Relaxed structures from a DFT study of SiPh(OMe)3 adsorbed on dried amorphous SiO2, with strained, exposed Si and 1.4 free OH per nm²

They can include metastable forms and reference structures, such as a clean host or a free molecule. Learned potentials proposed many of the starting structures, and made any amorphous part.

A slab (C9H22O61Si30), relaxed in r2SCAN+rVV10 with the first 34 atoms held:
122
Lattice="12.0481 0 0 -0.1842 12.0409 0 0 0 34" pbc="T T F"
H 6.495 8.504 5
H 1.397 2.37 5.221
H 5.891 4.253 5.189
H 11.44 11.547 5.236
O 0.269 11.591 5.618
O 0.771 2.226 5.933
O 8.161 3.645 6.092
H 10.633 4.226 6.212
Si 6.606 3.958 6.436
Si 6.571 8.685 6.449
Si 0.771 0.764 6.654
O 7.192 10.182 6.744
H 2.94 4.14 6.884
Si 9.444 3.98 7.027
O 5.941 2.668 7.147
O 7.549 7.546 7.092
O 5.076 8.57 7.086
O 2.237 0.405 7.21
O 6.488 5.182 7.481
O 9.145 0.083 7.704
O 11.695 0.874 7.784
O 9.067 5.368 7.81
O 3.884 10.753 7.875
O 9.703 2.679 7.951
Si 7.654 6.183 7.968
Si 7.948 10.878 8
Si 3.326 0.06 8.346
Si 10.2 1.178 8.301
Si 4.285 9.267 8.312
O 8.806 9.659 8.647
O 2.967 8.441 8.835
O 6.863 11.426 9.101
O 5.329 9.28 9.562
O 2.308 11.819 9.685
Si 2.994 4.282 8.362
O 3.063 5.875 8.541
Si 5.356 2.496 8.63
O 4.485 1.14 8.658
O 4.355 3.692 9.016
O 1.763 3.614 9.209
O 7.377 6.421 9.544
O 6.671 2.612 9.556
Si 2.861 7.041 9.612
O 10.414 1.049 9.881
Si 9.166 9.517 10.246
O 1.413 6.793 10.304
O 10.65 10.061 10.554
O 9.197 3.201 10.694
O 4.1 7.123 10.669
Si 7.117 11.614 10.689
Si 7.716 2.538 10.765
Si 1.372 3.287 10.761
O 9.024 7.995 10.772
O 11.823 3.086 10.882
O 8.076 0.966 10.963
Si 10.473 2.207 11.013
Si 7.735 7.036 10.995
Si 5.046 8.428 10.953
O 8.068 10.379 11.079
Si 2.041 0.276 11.162
O 2.116 1.915 11.248
O 6.455 7.896 11.524
O 0.33 11.877 11.465
O 1.776 4.597 11.681
O 5.845 11.799 11.684
Si 1.206 6.137 11.778
Si 11.345 10.685 11.889
O 4.293 9.369 12.022
O 6.996 3.117 12.064
O 8.05 5.912 12.113
O 2.829 11.633 12.274
O 10.388 1.475 12.431
O 11.742 6.077 12.372
O 0.27 9.509 12.475
O 1.951 7.254 12.727
O 10.175 11.158 12.906
Si 3.615 10.428 13.036
Si 6.293 0.043 13.307
Si 9.417 0.491 13.399
Si 1.196 8.554 13.394
H 0.551 1.451 13.519
O 7.714 11.708 13.5
Si 7.372 2.749 13.601
H 0.982 3.164 13.704
Si 8.216 5.745 13.728
O 6.171 1.596 13.878
O 2.461 9.543 13.878
O 4.854 11.148 13.896
O 8.708 1.956 13.983
Si 11.383 6.337 13.962
O 9.773 6.091 14.112
C 0.751 2.245 14.237
O 7.622 4.271 14.208
O 0.05 7.798 14.346
H 6.44 6.918 14.392
O 7.387 6.882 14.539
H 1.594 1.982 14.879
O 0.075 5.285 14.944
O 11.622 2.497 15.033
H 11.748 4.397 15.04
O 10.133 0.254 15.072
H 8.815 10.565 15.224
H 0.783 11.445 15.177
H 10.578 10.316 15.38
C 9.738 10.949 15.647
Si 10.991 1.395 16.043
H 9.471 3.845 16.123
C 0.883 11.58 16.252
H 2.528 10.215 16.369
H 8.128 2.849 16.712
H 9.655 11.063 16.725
C 0.207 0.407 16.941
C 9.136 3.199 16.935
C 1.875 10.879 16.922
O 10.005 2.078 17.103
H 9.13 3.757 17.87
C 0.372 0.551 18.323
C 2.022 11.033 18.296
H 2.795 10.485 18.821
H 11.765 1.217 18.872
C 1.179 11.888 18.996
H 1.293 12.007 20.066

A slab (C9H22O61Si30), relaxed in r2SCAN+rVV10 with the first 34 atoms held:
122
Lattice="12.0481 0 0 -0.1842 12.0409 0 0 0 34" pbc="T T F"
H 6.495 8.504 5
H 1.397 2.37 5.221
H 5.891 4.253 5.189
H 11.44 11.547 5.236
O 0.269 11.591 5.618
O 0.771 2.226 5.933
O 8.161 3.645 6.092
H 10.633 4.226 6.212
Si 6.606 3.958 6.436
Si 6.571 8.685 6.449
Si 0.771 0.764 6.654
O 7.192 10.182 6.744
H 2.94 4.14 6.884
Si 9.444 3.98 7.027
O 5.941 2.668 7.147
O 7.549 7.546 7.092
O 5.076 8.57 7.086
O 2.237 0.405 7.21
O 6.488 5.182 7.481
O 9.145 0.083 7.704
O 11.695 0.874 7.784
O 9.067 5.368 7.81
O 3.884 10.753 7.875
O 9.703 2.679 7.951
Si 7.654 6.183 7.968
Si 7.948 10.878 8
Si 3.326 0.06 8.346
Si 10.2 1.178 8.301
Si 4.285 9.267 8.312
O 8.806 9.659 8.647
O 2.967 8.441 8.835
O 6.863 11.426 9.101
O 5.329 9.28 9.562
O 2.308 11.819 9.685
Si 2.993 4.282 8.362
O 3.063 5.875 8.541
Si 5.356 2.496 8.63
O 4.485 1.141 8.658
O 4.355 3.692 9.016
O 1.762 3.614 9.208
O 7.378 6.421 9.544
O 6.671 2.613 9.557
Si 2.861 7.041 9.613
O 10.415 1.049 9.881
Si 9.167 9.517 10.246
O 1.413 6.794 10.305
O 10.65 10.062 10.555
O 9.198 3.201 10.694
O 4.1 7.124 10.67
Si 7.117 11.614 10.689
Si 7.717 2.538 10.765
Si 1.372 3.288 10.76
O 9.025 7.996 10.772
O 11.824 3.087 10.882
O 8.076 0.966 10.962
Si 10.474 2.207 11.013
Si 7.736 7.036 10.995
Si 5.047 8.428 10.953
O 8.069 10.379 11.079
Si 2.041 0.276 11.162
O 2.117 1.915 11.247
O 6.456 7.896 11.524
O 0.33 11.878 11.466
O 1.776 4.597 11.681
O 5.847 11.799 11.686
Si 1.206 6.138 11.779
Si 11.346 10.686 11.889
O 4.295 9.37 12.021
O 6.997 3.117 12.065
O 8.051 5.913 12.113
O 2.831 11.633 12.273
O 10.388 1.474 12.43
O 11.743 6.077 12.374
O 0.272 9.51 12.473
O 1.952 7.254 12.728
O 10.177 11.157 12.908
Si 3.616 10.429 13.035
Si 6.295 0.043 13.308
Si 9.42 0.491 13.4
Si 1.198 8.555 13.394
H 0.552 1.465 13.511
O 7.717 11.708 13.502
Si 7.374 2.749 13.602
H 0.975 3.18 13.693
Si 8.217 5.746 13.728
O 6.173 1.596 13.879
O 2.463 9.543 13.877
O 4.856 11.148 13.896
O 8.71 1.956 13.984
Si 11.383 6.34 13.964
O 9.773 6.095 14.112
C 0.749 2.261 14.228
O 7.624 4.271 14.208
O 0.051 7.801 14.346
H 6.439 6.915 14.392
O 7.386 6.882 14.539
H 1.593 2.004 14.87
O 0.074 5.291 14.948
O 11.618 2.509 15.023
H 11.748 4.402 15.044
O 10.14 0.259 15.072
H 8.82 10.574 15.242
H 0.776 11.443 15.162
H 10.584 10.32 15.379
C 9.748 10.957 15.653
Si 10.999 1.404 16.038
H 9.468 3.849 16.134
C 0.899 11.598 16.232
H 2.561 10.252 16.333
H 8.132 2.836 16.711
H 9.678 11.073 16.732
C 0.232 0.43 16.925
C 9.136 3.195 16.94
C 1.915 10.919 16.889
O 10.015 2.081 17.104
H 9.121 3.746 17.879
C 0.432 0.603 18.3
C 2.096 11.103 18.256
H 2.889 10.574 18.771
H 11.833 1.275 18.852
C 1.263 11.963 18.96
H 1.589 0.066 20.024

A slab (C9H22O61Si30), relaxed in r2SCAN+rVV10 with the first 34 atoms held:
122
Lattice="12.0481 0 0 -0.1842 12.0409 0 0 0 34" pbc="T T F"
H 6.495 8.504 5
H 1.397 2.37 5.221
H 5.891 4.253 5.189
H 11.44 11.547 5.236
O 0.269 11.591 5.618
O 0.771 2.226 5.933
O 8.161 3.645 6.092
H 10.633 4.226 6.212
Si 6.606 3.958 6.436
Si 6.571 8.685 6.449
Si 0.771 0.764 6.654
O 7.192 10.182 6.744
H 2.94 4.14 6.884
Si 9.444 3.98 7.027
O 5.941 2.668 7.147
O 7.549 7.546 7.092
O 5.076 8.57 7.086
O 2.237 0.405 7.21
O 6.488 5.182 7.481
O 9.145 0.083 7.704
O 11.695 0.874 7.784
O 9.067 5.368 7.81
O 3.884 10.753 7.875
O 9.703 2.679 7.951
Si 7.654 6.183 7.968
Si 7.948 10.878 8
Si 3.326 0.06 8.346
Si 10.2 1.178 8.301
Si 4.285 9.267 8.312
O 8.806 9.659 8.647
O 2.967 8.441 8.835
O 6.863 11.426 9.101
O 5.329 9.28 9.562
O 2.308 11.819 9.685
Si 2.995 4.282 8.362
O 3.066 5.875 8.539
Si 5.357 2.496 8.63
O 4.485 1.14 8.658
O 4.356 3.692 9.016
O 1.763 3.614 9.209
O 7.377 6.422 9.544
O 6.674 2.609 9.553
Si 2.862 7.04 9.611
O 10.413 1.05 9.881
Si 9.166 9.518 10.246
O 1.413 6.79 10.3
O 10.648 10.064 10.558
O 9.196 3.201 10.697
O 4.101 7.123 10.669
Si 7.116 11.614 10.689
Si 7.715 2.538 10.765
Si 1.373 3.286 10.76
O 9.024 7.996 10.772
O 11.824 3.086 10.882
O 8.075 0.966 10.966
Si 10.473 2.207 11.014
Si 7.735 7.037 10.994
Si 5.046 8.428 10.953
O 8.068 10.379 11.079
Si 2.041 0.275 11.163
O 2.117 1.914 11.247
O 6.455 7.896 11.524
O 0.33 11.877 11.466
O 1.776 4.595 11.681
O 5.845 11.797 11.685
Si 1.205 6.136 11.775
Si 11.345 10.687 11.893
O 4.293 9.368 12.022
O 6.988 3.119 12.06
O 8.05 5.912 12.111
O 2.829 11.631 12.274
O 10.389 1.475 12.432
O 11.74 6.075 12.365
O 0.268 9.508 12.475
O 1.949 7.252 12.723
O 10.176 11.161 12.913
Si 3.613 10.426 13.038
Si 6.293 0.041 13.307
Si 9.414 0.495 13.398
Si 1.193 8.55 13.393
H 0.556 1.446 13.5
O 7.715 11.709 13.504
Si 7.363 2.752 13.597
H 1.032 3.144 13.722
Si 8.215 5.745 13.726
O 6.166 1.596 13.876
O 2.459 9.539 13.877
O 4.854 11.146 13.896
O 8.701 1.961 13.975
Si 11.384 6.33 13.956
O 9.773 6.083 14.11
C 0.767 2.222 14.234
O 7.613 4.273 14.205
O 0.049 7.79 14.343
H 6.448 6.938 14.377
O 7.392 6.886 14.537
H 1.591 1.924 14.884
O 0.079 5.276 14.932
O 11.63 2.492 15.014
H 11.758 4.383 15.017
H 9.607 10.265 15.032
O 10.127 0.268 15.083
H 0.615 11.292 15.218
C 9.494 11.073 15.749
Si 10.993 1.41 16.041
H 8.454 11.204 16.034
H 9.51 3.882 16.107
C 0.808 11.515 16.265
H 2.418 10.109 16.379
H 10.127 10.912 16.617
H 8.153 2.913 16.708
C 0.215 0.43 16.938
C 9.167 3.248 16.925
C 1.828 10.839 16.919
O 10.018 2.114 17.099
H 9.174 3.814 17.855
C 0.491 0.686 18.286
C 2.086 11.107 18.259
H 11.948 1.42 18.822
H 2.881 10.579 18.77
C 1.509 0.007 18.942
H 1.71 0.213 19.986

A slab (C9H22O61Si30), relaxed in r2SCAN+rVV10 with the first 34 atoms held:
122
Lattice="12.0481 0 0 -0.1842 12.0409 0 0 0 34" pbc="T T F"
H 6.495 8.504 5
H 1.397 2.37 5.221
H 5.891 4.253 5.189
H 11.44 11.547 5.236
O 0.269 11.591 5.618
O 0.771 2.226 5.933
O 8.161 3.645 6.092
H 10.633 4.226 6.212
Si 6.606 3.958 6.436
Si 6.571 8.685 6.449
Si 0.771 0.764 6.654
O 7.192 10.182 6.744
H 2.94 4.14 6.884
Si 9.444 3.98 7.027
O 5.941 2.668 7.147
O 7.549 7.546 7.092
O 5.076 8.57 7.086
O 2.237 0.405 7.21
O 6.488 5.182 7.481
O 9.145 0.083 7.704
O 11.695 0.874 7.784
O 9.067 5.368 7.81
O 3.884 10.753 7.875
O 9.703 2.679 7.951
Si 7.654 6.183 7.968
Si 7.948 10.878 8
Si 3.326 0.06 8.346
Si 10.2 1.178 8.301
Si 4.285 9.267 8.312
O 8.806 9.659 8.647
O 2.967 8.441 8.835
O 6.863 11.426 9.101
O 5.329 9.28 9.562
O 2.308 11.819 9.685
Si 2.997 4.281 8.362
O 3.066 5.875 8.539
Si 5.358 2.495 8.63
O 4.485 1.14 8.658
O 4.358 3.692 9.017
O 1.766 3.612 9.207
O 7.377 6.421 9.544
O 6.676 2.605 9.552
Si 2.862 7.04 9.611
O 10.41 1.049 9.881
Si 9.166 9.516 10.245
O 1.414 6.791 10.301
O 10.65 10.06 10.553
O 9.195 3.198 10.706
O 4.101 7.122 10.668
Si 7.116 11.613 10.69
Si 7.712 2.538 10.769
Si 1.373 3.285 10.758
O 9.024 7.995 10.773
O 11.823 3.086 10.877
O 8.073 0.966 10.973
Si 10.475 2.205 11.015
Si 7.734 7.037 10.995
Si 5.045 8.428 10.953
O 8.07 10.379 11.078
Si 2.041 0.273 11.163
O 2.115 1.912 11.247
O 6.454 7.897 11.525
O 0.331 11.871 11.465
O 1.776 4.594 11.679
O 5.843 11.792 11.684
Si 1.206 6.135 11.775
Si 11.345 10.681 11.889
O 4.289 9.366 12.023
O 6.977 3.124 12.058
O 8.048 5.914 12.114
O 2.828 11.63 12.275
O 10.403 1.467 12.431
O 11.741 6.076 12.367
O 0.266 9.502 12.474
O 1.951 7.251 12.725
O 10.174 11.154 12.907
Si 3.611 10.423 13.04
Si 6.291 0.038 13.306
Si 9.411 0.493 13.388
Si 1.195 8.549 13.395
H 0.606 1.428 13.497
O 7.713 11.704 13.503
Si 7.357 2.751 13.594
H 1.022 3.145 13.688
Si 8.217 5.743 13.728
O 6.162 1.593 13.872
O 8.699 1.961 13.948
O 2.455 9.541 13.881
O 4.851 11.145 13.896
Si 11.386 6.327 13.959
O 9.775 6.08 14.112
C 0.796 2.223 14.217
O 7.617 4.271 14.206
O 0.051 7.788 14.346
H 6.453 6.945 14.376
O 7.395 6.882 14.545
H 1.64 1.971 14.861
O 0.084 5.271 14.93
O 11.664 2.463 15.01
H 11.749 4.389 15.043
H 9.569 10.266 15.032
H 0.304 11.234 15.013
O 10.115 0.265 15.07
C 9.475 11.079 15.745
H 1.737 11.771 15.918
Si 11.056 1.358 16.023
H 9.307 3.691 15.984
H 8.44 11.224 16.042
C 0.703 11.438 16.011
H 0.678 10.517 16.596
H 10.113 10.917 16.609
O 0.122 0.395 16.694
C 9.268 3.279 16.985
C 10.023 2.144 17.306
H 7.871 4.751 17.671
C 8.452 3.876 17.936
C 9.947 1.624 18.604
H 10.539 0.756 18.874
C 8.382 3.346 19.22
C 9.131 2.224 19.555
H 7.745 3.811 19.963
H 9.081 1.817 20.557

A slab (C9H22O61Si30), relaxed in r2SCAN+rVV10 with the first 34 atoms held:
122
Lattice="12.0481 0 0 -0.1842 12.0409 0 0 0 34" pbc="T T F"
H 6.495 8.504 5
H 1.397 2.37 5.221
H 5.891 4.253 5.189
H 11.44 11.547 5.236
O 0.269 11.591 5.618
O 0.771 2.226 5.933
O 8.161 3.645 6.092
H 10.633 4.226 6.212
Si 6.606 3.958 6.436
Si 6.571 8.685 6.449
Si 0.771 0.764 6.654
O 7.192 10.182 6.744
H 2.94 4.14 6.884
Si 9.444 3.98 7.027
O 5.941 2.668 7.147
O 7.549 7.546 7.092
O 5.076 8.57 7.086
O 2.237 0.405 7.21
O 6.488 5.182 7.481
O 9.145 0.083 7.704
O 11.695 0.874 7.784
O 9.067 5.368 7.81
O 3.884 10.753 7.875
O 9.703 2.679 7.951
Si 7.654 6.183 7.968
Si 7.948 10.878 8
Si 3.326 0.06 8.346
Si 10.2 1.178 8.301
Si 4.285 9.267 8.312
O 8.806 9.659 8.647
O 2.967 8.441 8.835
O 6.863 11.426 9.101
O 5.329 9.28 9.562
O 2.308 11.819 9.685
Si 2.964 4.296 8.353
O 3.058 5.886 8.532
Si 5.335 2.51 8.636
O 4.485 1.142 8.654
O 4.318 3.695 9.004
O 1.722 3.642 9.188
O 7.393 6.394 9.559
Si 2.857 7.047 9.608
O 6.56 2.669 9.682
O 10.479 1.082 9.868
O 1.401 6.829 10.281
Si 9.102 9.519 10.284
O 9.159 3.253 10.52
Si 1.34 3.336 10.748
O 4.093 7.132 10.666
Si 7.076 11.625 10.679
O 8.131 0.934 10.8
Si 7.737 2.507 10.756
O 9.005 7.988 10.789
O 10.512 10.157 10.757
Si 10.442 2.307 10.912
O 11.783 3.183 10.877
Si 7.731 7 11.028
Si 5.046 8.429 10.953
O 7.94 10.329 11.085
Si 2.016 0.294 11.155
O 2.044 1.933 11.2
O 6.442 7.865 11.524
O 0.312 11.893 11.5
O 1.748 4.643 11.649
H 5.204 4.677 11.578
O 5.811 11.954 11.652
Si 1.199 6.187 11.761
O 4.313 9.409 12
Si 11.34 10.745 12.033
H 4.341 2.437 12.161
O 7.277 2.906 12.224
O 8.031 5.892 12.175
O 10.19 1.608 12.33
O 11.73 6.138 12.328
O 2.837 11.675 12.254
C 4.712 4.514 12.529
O 0.223 9.55 12.595
O 1.939 7.312 12.702
C 4.214 3.261 12.853
Si 3.611 10.454 13.015
H 4.957 6.537 13.172
O 10.286 11.348 13.174
Si 6.286 0.084 13.288
Si 9.356 0.53 13.254
O 7.722 11.726 13.303
C 4.569 5.559 13.429
Si 1.207 8.574 13.459
Si 7.565 2.637 13.796
Si 8.262 5.702 13.798
Si 11.417 6.335 13.934
O 2.473 9.588 13.859
O 4.861 11.187 13.858
O 6.304 1.549 14.051
C 3.55 3.059 14.056
O 9.833 6.047 14.108
O 8.861 1.74 14.296
H 3.162 2.075 14.299
O 7.825 4.171 14.305
O 0.062 7.776 14.372
C 3.931 5.374 14.66
O 7.489 6.798 14.672
H 6.532 6.959 14.728
H 11.866 4.349 14.834
O 0.175 5.24 14.831
C 3.413 4.107 14.956
O 5.041 7.778 15.345
H 6.332 9.334 15.647
H 2.911 3.937 15.903
Si 3.886 6.74 15.894
O 2.492 7.561 16.052
C 5.448 8.91 16.121
H 4.653 9.656 16.144
H 0.975 6.424 16.9
H 5.416 4.492 17.119
C 1.525 7.348 17.082
H 0.827 8.182 17.055
H 5.695 8.61 17.143
H 6.327 6 17.329
O 4.249 6.196 17.392
C 5.436 5.45 17.645
H 2.01 7.305 18.058
H 5.493 5.267 18.718

A slab (C9H22O61Si30), relaxed in r2SCAN+rVV10 with the first 34 atoms held:
122
Lattice="12.0481 0 0 -0.1842 12.0409 0 0 0 34" pbc="T T F"
H 6.495 8.504 5
H 1.397 2.37 5.221
H 5.891 4.253 5.189
H 11.44 11.547 5.236
O 0.269 11.591 5.618
O 0.771 2.226 5.933
O 8.161 3.645 6.092
H 10.633 4.226 6.212
Si 6.606 3.958 6.436
Si 6.571 8.685 6.449
Si 0.771 0.764 6.654
O 7.192 10.182 6.744
H 2.94 4.14 6.884
Si 9.444 3.98 7.027
O 5.941 2.668 7.147
O 7.549 7.546 7.092
O 5.076 8.57 7.086
O 2.237 0.405 7.21
O 6.488 5.182 7.481
O 9.145 0.083 7.704
O 11.695 0.874 7.784
O 9.067 5.368 7.81
O 3.884 10.753 7.875
O 9.703 2.679 7.951
Si 7.654 6.183 7.968
Si 7.948 10.878 8
Si 3.326 0.06 8.346
Si 10.2 1.178 8.301
Si 4.285 9.267 8.312
O 8.806 9.659 8.647
O 2.967 8.441 8.835
O 6.863 11.426 9.101
O 5.329 9.28 9.562
O 2.308 11.819 9.685
Si 3.038 4.297 8.379
O 4.465 1.147 8.64
Si 5.365 2.467 8.625
O 3.024 5.883 8.619
O 4.428 3.715 9.018
O 1.829 3.603 9.214
O 6.703 2.346 9.534
O 7.331 6.413 9.533
Si 2.815 7.07 9.673
O 10.395 1.07 9.878
Si 9.126 9.462 10.264
O 1.38 6.906 10.417
O 9.117 3.21 10.597
O 11.784 3.236 10.691
O 4.063 7.143 10.718
O 10.57 10.046 10.673
Si 7.065 11.552 10.699
Si 7.701 2.465 10.767
Si 1.356 3.368 10.76
O 8.976 7.935 10.775
Si 10.484 2.33 10.893
Si 7.665 6.993 11.005
Si 5.027 8.438 10.952
O 7.984 10.299 11.078
Si 2.001 0.308 11.151
O 8.171 0.868 11.167
O 1.988 1.944 11.246
O 6.426 7.903 11.534
O 0.323 11.81 11.479
O 5.764 11.86 11.601
O 1.762 4.679 11.67
Si 1.072 6.19 11.862
O 4.282 9.448 11.936
O 6.886 3.025 12
Si 11.272 10.721 11.99
O 7.854 5.815 12.089
O 2.877 11.755 12.221
O 10.373 1.655 12.335
O 11.595 5.869 12.313
O 0.047 9.552 12.759
Si 9.138 0.593 12.911
O 1.607 7.313 12.931
Si 3.615 10.507 12.948
O 10.051 11.369 12.891
Si 6.199 0.014 13.258
H 11.1 2.83 13.382
O 7.599 11.681 13.392
Si 7.157 2.669 13.571
Si 1.185 8.74 13.616
O 11.678 3.55 13.687
Si 11.181 5.083 13.709
Si 8.033 5.48 13.684
O 8.572 1.912 13.803
O 2.507 9.687 13.779
O 6.002 1.536 13.852
O 9.587 5.188 13.914
O 4.838 11.114 13.863
O 7.181 4.157 14.203
O 7.6 6.745 14.589
H 6.693 7.06 14.564
O -0.089 5.795 14.909
H 2.729 4.867 14.973
O 0.608 8.494 15.098
H 5.139 5.293 15.169
H 11.532 10.185 15.557
C 3.083 5.572 15.72
H 0.771 2.855 15.797
C 4.448 5.825 15.812
C 0.315 9.596 15.957
H 10.029 7.507 16.069
H 1.192 10.238 16.078
Si 0.376 5.782 16.474
C 2.172 6.203 16.575
C 4.923 6.731 16.755
H 5.988 6.916 16.845
C 0.816 3.13 16.854
H 0.033 9.183 16.923
O 0.069 4.311 17.108
H 9.59 6.148 17.13
C 10.168 7.075 17.064
H 1.862 3.259 17.15
O 11.546 6.845 17.33
H 0.381 2.327 17.449
C 2.669 7.112 17.515
C 4.029 7.382 17.6
H 9.793 7.774 17.813
H 1.981 7.615 18.186
H 4.397 8.09 18.334
